Relaxed structures from a DFT study of these cases:
- the reaction O-[C3H9Si]* + HfCl4 → O-HfCl3* + [C3H9Si]Cl at a full inhibitor layer of (dimethylamino)trimethylsilane (bound by SiMe3(NMe2) + H* → SiC3H9* + C2H7N; 3.4 per nm²) on amorphous TiO2 with 4.1 OH per nm²
- the reaction O-H* + HfCl4 → O-HfCl3* + HCl at a full inhibitor layer of (dimethylamino)trimethylsilane (bound by SiMe3(NMe2) + H* → SiC3H9* + C2H7N; 3.4 per nm²), less one molecule per cell, on amorphous TiO2 with 4.1 OH per nm²
- HfCl4 adsorbed on a full inhibitor layer of (dimethylamino)trimethylsilane (bound by SiMe3(NMe2) + H* → SiC3H9* + C2H7N; 3.4 per nm²), less one molecule per cell, on amorphous TiO2 with 4.1 OH per nm²
- the reaction O-[C3H9Si]* + HfCl4 → O-HfCl3* + [C3H9Si]Cl at a full inhibitor layer of (dimethylamino)trimethylsilane (bound by SiMe3(NMe2) + H* → SiC3H9* + C2H7N; 3.4 per nm²), less one molecule per cell, on amorphous TiO2 with 4.1 OH per nm²
- HfCl4 adsorbed on a full inhibitor layer of (dimethylamino)trimethylsilane (bound by SiMe3(NMe2) + H* → SiC3H9* + C2H7N; 3.4 per nm²) on amorphous TiO2 with 4.1 OH per nm²

They can include metastable forms and reference structures, such as a clean host or a free molecule. Learned potentials proposed many of the starting structures, and made any amorphous part.

A slab (C12H38O75Si4Ti36), relaxed in r2SCAN+rVV10 with the first 47 atoms held:
165
Lattice="13 0 0 -6.5 11.2583 0 0 0 30" pbc="T T F"
O 7.145 3.862 6
O -3.152 5.491 6.403
O 4.19 3.112 6.476
O 3.922 0.177 6.751
Ti 8.773 4.061 6.781
O -2.293 8.465 6.923
O 9.6 2.466 7.042
Ti 5.65 3.967 7.07
Ti -2.344 6.75 7.475
Ti 3.905 1.723 7.724
O 5.365 5.664 7.66
Ti -2.189 10.043 7.885
O -0.652 6.258 7.987
Ti 9.406 1.253 8.396
O 8.118 4.448 8.43
O 4.618 8.38 8.356
O 4.009 11.092 8.418
O 5.609 2.754 8.466
O 7.615 0.843 8.588
O 2.293 1.978 8.579
O -0.467 9.516 8.633
O -3.709 9.711 8.83
Ti 5.281 6.845 9.042
O 4.681 0.531 9.054
O -3.212 6.684 9.059
O 7.301 7.459 9.077
O 1.489 4.777 9.332
O 6.505 10.214 9.357
Ti 4.756 9.804 9.48
Ti 6.247 1.338 9.596
Ti 8.244 5.801 9.605
Ti 0.101 5.889 9.558
Ti -5.105 9.102 9.731
O 9.809 2.031 9.945
O 3.756 6.204 9.909
Ti 1.299 1.832 10.098
Ti 0.307 9.35 10.187
O 2.165 9.78 10.227
O -0.526 1.768 10.281
O 6.402 5.481 10.282
O 0.693 7.411 10.531
Ti 2.87 4.807 10.566
O -1.097 5.112 10.661
O 4.293 3.589 10.766
O 5.373 8.192 10.752
O -0.17 11.157 10.923
O 1.778 0.325 10.963
O 6.781 2.579 11.077
O 8.897 5.035 11.149
Ti 10.978 1.407 11.201
O -1.376 8.97 11.246
O 1.809 3.079 11.338
O 4.433 10.678 11.29
Ti 5.806 4.25 11.446
O -4.348 8.803 11.431
Ti -2.458 4.938 11.829
Ti 2.684 10.115 11.954
O 8.866 0.711 12.071
O 10.748 3.06 12.101
O 1.922 5.51 12.093
Ti 1.49 7.291 12.306
Ti 5.073 7.483 12.34
Ti -2.771 8.589 12.33
O 4.641 5.58 12.42
O 3.115 8.08 12.362
O 0.935 9.357 12.437
O -2.439 6.756 12.533
Ti 7.565 1.825 12.642
Ti 2.137 0.033 12.704
Ti -0.7 10.485 12.652
O -2.665 10.671 12.712
O 6.814 6.975 12.921
O 11.822 1.17 13.121
Ti 1.785 3.348 13.193
O 6.251 3.908 13.343
O 6.407 0.707 13.508
O -5.673 10.284 13.504
O 2.052 1.597 13.575
O 5.38 8.857 13.573
O 8.504 2.791 13.836
O -2.287 4.717 13.783
Ti -1.545 2.974 13.904
O 0.178 3.636 13.936
O 0.536 6.943 13.931
O -1.253 9.119 13.897
O 3.435 10.435 13.949
Ti 5.368 10.756 13.898
H 0.247 6.024 14.045
Ti 7.313 8.333 13.968
O -3.802 8.154 14.061
O 3.192 3.97 14.183
Ti 4.73 4.854 14.196
Ti -2.98 6.409 14.407
Ti 7.599 3.986 14.943
O 4.456 6.487 14.935
O 8.467 5.545 14.99
Ti -0.495 8.312 15.294
O 1.223 9.051 15.435
O 10.861 2.459 15.519
O -1.645 6.781 15.491
H 2.473 0.269 15.639
Ti 2.715 9.991 15.596
O 5.755 11.077 15.596
O 6.814 8.052 15.692
H 4.639 1.393 15.793
O 5.791 4.209 15.767
H -4.31 9.823 16.051
Ti 5.124 7.611 16.209
H 0.662 2.483 16.343
O 3.944 8.945 16.438
C -4.434 10.85 16.392
O 8.973 0.297 16.483
H 6.226 1.204 16.543
O 8.157 3.135 16.456
H 2.765 3.614 16.635
C 5.214 1.584 16.703
Ti 9.54 2.007 16.7
O -1.165 9.039 16.807
Si 0.333 0.091 16.855
Si 5.196 3.392 17.137
C 0.391 1.909 17.232
H -3.808 10.967 17.282
C 3.444 3.969 17.41
H 4.767 0.986 17.502
H 3.377 5.057 17.452
H -0.548 2.302 17.618
H -3.427 6.947 17.648
O 5.257 6.77 17.811
H 1.167 2.076 17.984
H -4.062 8.56 17.967
H -0.451 6.307 18.124
H 6.359 9.313 18.213
C -3.334 7.819 18.301
Si -1.599 8.5 18.31
C 6.226 10.39 18.334
O 10.142 2.214 18.377
H 3.09 3.579 18.368
H 5.169 10.589 18.53
C 6.224 3.78 18.64
H 6.644 4.784 18.562
H 4.733 6.977 18.589
H 7.042 3.071 18.76
C -0.383 7.164 18.801
H 0.644 7.539 18.77
H 6.8 10.688 19.216
H -3.62 7.503 19.309
H -2.239 10.693 19.285
H -2.548 5.076 19.424
H -0.499 10.424 19.418
H 5.599 3.747 19.537
C -1.475 9.939 19.492
H 8.772 4.662 19.764
H -0.573 6.801 19.814
Si 10.251 2.68 19.96
H -0.307 3.1 20.015
C 9.803 4.483 20.073
H -0.658 1.406 20.37
C -0.994 2.431 20.537
H -1.612 9.608 20.525
H 8.053 1.738 20.62
H 9.345 0.557 20.845
C 9.086 1.613 20.95
H 9.921 4.858 21.094
H -0.915 2.64 21.607
H 9.129 1.863 22.013

A slab (C12Cl4H38HfO75Si4Ti36), relaxed in r2SCAN+rVV10 with the first 47 atoms held:
170
Lattice="13 0 0 -6.5 11.2583 0 0 0 30" pbc="T T F"
O 7.145 3.862 6
O -3.152 5.491 6.403
O 4.19 3.112 6.476
O 3.922 0.177 6.751
Ti 8.773 4.061 6.781
O -2.293 8.465 6.923
O 9.6 2.466 7.042
Ti 5.65 3.967 7.07
Ti -2.344 6.75 7.475
Ti 3.905 1.723 7.724
O 5.365 5.664 7.66
Ti -2.189 10.043 7.885
O -0.652 6.258 7.987
Ti 9.406 1.253 8.396
O 8.118 4.448 8.43
O 4.618 8.38 8.356
O 4.009 11.092 8.418
O 5.609 2.754 8.466
O 7.615 0.843 8.588
O 2.293 1.978 8.579
O -0.467 9.516 8.633
O -3.709 9.711 8.83
Ti 5.281 6.845 9.042
O 4.681 0.531 9.054
O -3.212 6.684 9.059
O 7.301 7.459 9.077
O 1.489 4.777 9.332
O 6.505 10.214 9.357
Ti 4.756 9.804 9.48
Ti 6.247 1.338 9.596
Ti 8.244 5.801 9.605
Ti 0.101 5.889 9.558
Ti -5.105 9.102 9.731
O 9.809 2.031 9.945
O 3.756 6.204 9.909
Ti 1.299 1.832 10.098
Ti 0.307 9.35 10.187
O 2.165 9.78 10.227
O -0.526 1.768 10.281
O 6.402 5.481 10.282
O 0.693 7.411 10.531
Ti 2.87 4.807 10.566
O -1.097 5.112 10.661
O 4.293 3.589 10.766
O 5.373 8.192 10.752
O -0.17 11.157 10.923
O 1.778 0.325 10.963
O 6.781 2.582 11.071
O 8.889 5.026 11.144
Ti 10.974 1.413 11.203
O 1.808 3.08 11.337
O -1.353 8.966 11.294
O 4.451 10.673 11.303
Ti 5.805 4.245 11.445
O -4.348 8.8 11.421
Ti -2.462 4.928 11.816
Ti 2.691 10.129 11.944
O 8.883 0.716 12.046
O 10.745 3.063 12.096
O 1.922 5.524 12.101
Ti 1.511 7.307 12.312
Ti 5.073 7.468 12.33
O 3.132 8.074 12.325
Ti -2.795 8.579 12.325
O 4.64 5.574 12.415
O 0.963 9.35 12.449
O -2.47 6.751 12.514
Ti 7.551 1.797 12.623
Ti 2.151 0.013 12.702
Ti -0.683 10.417 12.709
O -2.664 10.598 12.785
O 6.822 6.973 12.902
O 11.797 1.183 13.128
Ti 1.776 3.321 13.192
O 6.21 3.874 13.345
O 6.423 0.671 13.515
O -5.684 10.281 13.477
O 2.077 1.572 13.575
O 5.374 8.846 13.567
O 8.476 2.773 13.811
O -2.313 4.723 13.771
Ti -1.549 2.99 13.912
O 0.175 3.595 13.934
O 3.415 10.45 13.948
Ti 5.374 10.755 13.857
O -3.824 8.163 14.031
Ti 7.285 8.326 13.965
O -1.118 9.092 14.015
O 0.762 7.112 14.082
O 3.151 3.983 14.189
Ti 4.703 4.844 14.196
Ti -3.089 6.381 14.353
H 1.096 6.336 14.559
Ti 7.545 3.935 14.937
O 8.384 5.515 14.938
O 4.421 6.476 14.918
Ti -0.561 8.128 15.445
O -1.842 6.816 15.516
H 4.318 1.564 15.614
O 10.894 2.584 15.567
O 5.746 11.076 15.553
H -4.049 11.186 15.609
O 6.825 7.97 15.684
Ti 2.871 10.133 15.679
O 5.748 4.213 15.771
O 1.253 9.369 16.05
H 5.934 1.205 16.243
Ti 5.134 7.56 16.212
H 0.753 2.408 16.326
H -4.455 9.584 16.266
O 8.132 3.088 16.435
O 4.053 8.977 16.36
C -4.506 10.657 16.446
C 4.956 1.616 16.502
O 9.358 0.375 16.647
H 2.655 3.863 16.623
Ti 9.634 2.162 16.811
Si 0.294 0.035 16.855
O -1.067 8.942 16.977
Si 5.067 3.373 17.1
Cl 0.796 6.637 17.077
C 0.452 1.849 17.215
H 4.527 0.961 17.263
H -3.874 10.864 17.314
C 3.368 4.058 17.423
H -3.064 7.727 17.512
H -0.458 2.304 17.603
H 3.389 5.131 17.611
O 5.17 6.832 17.864
H 1.24 1.975 17.963
Hf 0.632 9.081 17.967
H 2.982 3.583 18.33
H 6.222 9.31 18.263
C 6.091 10.393 18.325
C -3.503 7.334 18.429
H 8.41 7.466 18.38
O 10.197 2.559 18.455
H -3.299 6.262 18.477
H 4.493 7.134 18.493
H 5.027 10.595 18.465
H 7.001 3.018 18.624
C 6.104 3.631 18.616
H 6.389 4.682 18.692
Cl 0.389 11.241 18.908
H -2.522 10.488 18.999
H 6.611 10.73 19.227
H -1.304 5.039 19.321
Cl 2.635 8.537 19.259
H 5.51 3.383 19.5
H -0.148 3.759 19.641
H -4.108 10.322 19.776
Si -2.849 8.226 19.906
C -3.048 10.065 19.856
Si 10.538 2.96 20.028
C -1.079 4.207 19.993
Cl -0.708 7.929 20.009
H 8.625 4.539 20.246
H 12.003 1.039 20.566
H 10.303 0.622 20.802
H 8.199 2.93 20.823
C 8.998 3.673 20.798
H -2.646 10.526 20.76
C 11.045 1.414 20.93
H -0.89 4.624 20.986
C -3.409 7.48 21.509
H -3.115 6.431 21.573
H 8.501 7.524 21.573
H 9.193 3.985 21.828
H 11.148 1.609 22
H -2.994 8.01 22.367

A slab (C9Cl3H29HfO75Si3Ti36), relaxed in r2SCAN+rVV10 with the first 47 atoms held:
156
Lattice="13 0 0 -6.5 11.2583 0 0 0 30" pbc="T T F"
O 7.145 3.862 6
O -3.152 5.491 6.403
O 4.19 3.112 6.476
O 3.922 0.177 6.751
Ti 8.773 4.061 6.781
O -2.293 8.465 6.923
O 9.6 2.466 7.042
Ti 5.65 3.967 7.07
Ti -2.344 6.75 7.475
Ti 3.905 1.723 7.724
O 5.365 5.664 7.66
Ti -2.189 10.043 7.885
O -0.652 6.258 7.987
Ti 9.406 1.253 8.396
O 8.118 4.448 8.43
O 4.618 8.38 8.356
O 4.009 11.092 8.418
O 5.609 2.754 8.466
O 7.615 0.843 8.588
O 2.293 1.978 8.579
O -0.467 9.516 8.633
O -3.709 9.711 8.83
Ti 5.281 6.845 9.042
O 4.681 0.531 9.054
O -3.212 6.684 9.059
O 7.301 7.459 9.077
O 1.489 4.777 9.332
O 6.505 10.214 9.357
Ti 4.756 9.804 9.48
Ti 6.247 1.338 9.596
Ti 8.244 5.801 9.605
Ti 0.101 5.889 9.558
Ti -5.105 9.102 9.731
O 9.809 2.031 9.945
O 3.756 6.204 9.909
Ti 1.299 1.832 10.098
Ti 0.307 9.35 10.187
O 2.165 9.78 10.227
O -0.526 1.768 10.281
O 6.402 5.481 10.282
O 0.693 7.411 10.531
Ti 2.87 4.807 10.566
O -1.097 5.112 10.661
O 4.293 3.589 10.766
O 5.373 8.192 10.752
O -0.17 11.157 10.923
O 1.778 0.325 10.963
O 6.777 2.586 11.068
O 8.887 5.022 11.143
Ti 10.975 1.414 11.2
O 1.809 3.08 11.337
O -1.348 8.959 11.319
O 4.457 10.678 11.297
Ti 5.801 4.248 11.448
O -4.35 8.804 11.422
Ti -2.465 4.928 11.813
Ti 2.7 10.127 11.943
O 8.889 0.711 12.041
O 10.743 3.062 12.097
O 1.93 5.526 12.097
Ti 1.515 7.308 12.293
Ti 5.076 7.475 12.333
O 3.14 8.083 12.338
Ti -2.808 8.578 12.333
O 4.639 5.583 12.418
O -2.493 6.748 12.517
O 0.971 9.346 12.454
Ti 7.544 1.782 12.608
Ti 2.161 0.014 12.706
Ti -0.672 10.39 12.736
O -2.664 10.583 12.804
O 6.817 6.971 12.928
O 11.851 1.198 13.119
Ti 1.785 3.318 13.192
O 6.195 3.879 13.345
O 6.419 0.665 13.511
O -5.653 10.28 13.517
O 2.086 1.571 13.582
O 5.388 8.864 13.557
O 8.459 2.773 13.788
O -2.309 4.728 13.768
Ti 5.419 10.771 13.848
Ti -1.528 3 13.9
O 0.19 3.621 13.935
O 3.469 10.497 13.933
O 0.666 7.065 14.004
O -3.833 8.153 14.047
Ti 7.267 8.314 14.008
O -1.105 9.093 14.067
O 3.152 3.987 14.189
Ti 4.699 4.854 14.203
H 0.988 6.264 14.449
Ti -3.11 6.37 14.355
Ti 7.528 3.921 14.926
O 8.371 5.506 14.926
O 4.406 6.484 14.93
Ti -0.564 8.041 15.448
O 10.891 2.592 15.54
O -1.858 6.783 15.547
H 4.324 1.547 15.553
O 5.7 11.032 15.578
O 6.767 7.954 15.713
Ti 2.996 10.235 15.686
O 5.737 4.2 15.772
H -4.069 11.055 15.773
O 1.325 9.569 15.947
H 5.939 1.175 16.178
H 0.77 2.344 16.263
Ti 5.082 7.537 16.265
C 4.959 1.577 16.445
O 8.122 3.066 16.409
O 3.984 8.945 16.451
H -4.565 9.494 16.465
H 2.644 3.801 16.62
C -4.585 10.573 16.606
O 9.469 0.412 16.758
Ti 9.66 2.22 16.829
Si 0.22 0.021 16.914
Cl 1.072 6.728 16.854
Si 5.061 3.32 17.086
O -0.93 8.806 17.069
H 4.528 0.903 17.188
C 0.43 1.847 17.173
C 3.357 3.985 17.422
H -0.468 2.354 17.519
H -3.992 10.785 17.502
H 3.373 5.054 17.628
Hf 0.801 9.183 17.821
H 1.207 1.986 17.931
O 5.105 6.768 17.896
H 2.98 3.492 18.323
O 10.237 2.758 18.417
H 5.982 9.404 18.391
C 5.94 10.494 18.408
H -1.614 5.61 18.508
H 4.898 10.793 18.537
H 7.039 3.058 18.59
C 6.076 3.559 18.619
H 4.443 7.018 18.558
H -0.229 4.553 18.761
H 6.233 4.626 18.79
Cl 0.386 11.24 18.889
C -1.131 4.948 19.233
H 6.493 10.822 19.294
H 5.514 3.164 19.47
Cl 2.246 8.293 19.541
Si 10.719 3.592 19.779
H 8.687 4.987 19.925
H -0.815 5.56 20.082
H -0.526 1.963 20.393
C 9.196 4.284 20.588
H 8.486 3.494 20.844
C 11.578 2.358 20.877
H 10.92 1.516 21.103
H 9.453 4.817 21.506
H -1.119 2.813 21.823
